Relaxed structures: Au9In4 with Cu on 4 of 36 Au sites and Al on 3 of 16 In sites

The cell and atoms relaxed within their starting symmetry. The learned potential PET-MAD chose the sites of any additives.

The crystal (Al3Au32Cu4In13), relaxed in r2SCAN:
52
Lattice="9.8558 0.1041 0.096 0.1042 9.8246 0.0124 0.0967 0.0125 9.8028" pbc="T T T"
Cu 0.153 3.374 0.154
In 3.032 3.091 0.422
Al 7.088 7.156 0.504
Au 1.195 0.974 0.979
Au 8.981 8.831 1.168
Au 5.112 5.038 1.313
Au 8.097 4.972 1.404
Au 1.474 5.177 1.634
Au 5.277 1.966 1.775
Au 4.986 7.989 1.799
Au 8.235 2.018 1.905
Au 1.869 8.01 2.034
In 3.236 0.357 2.845
In 0.575 2.947 3.069
In 9.403 6.834 3.097
In 6.959 9.632 3.069
Cu 0.22 9.82 3.289
Au 3.455 3.538 3.35
In 6.606 3.596 3.621
In 3.569 6.364 3.603
Au 6.483 6.359 3.589
Au 4.897 1.391 4.875
Au 8.54 1.732 4.881
Au 1.33 4.996 4.864
Au 1.78 1.309 5.032
Au 1.503 8.126 4.974
Au 8.479 8.533 5.191
Au 5.55 8.458 5.291
Au 8.51 5.64 5.511
In 3.451 3.539 6.16
Al 6.02 6.015 6.182
Au 6.58 3.414 6.366
Au 3.415 6.564 6.425
Cu 0.094 0.08 6.612
In 3.373 9.447 6.786
In 6.889 0.541 6.915
Al 0.495 6.744 6.914
In 9.475 3.352 6.958
Au 1.803 1.819 7.933
Au 4.703 1.892 8.142
Au 1.639 4.766 8.127
Au 8.47 8.267 8.103
Au 5.633 7.675 8.172
Au 4.809 4.813 8.327
Au 7.781 5.509 8.264
Au 1.312 8.581 8.698
Au 8.957 1.299 8.925
In 6.918 3.116 9.446
In 3.196 6.703 9.618
Au 3.779 9.536 9.601
Cu 9.885 6.441 9.674
Au 6.554 9.863 9.822
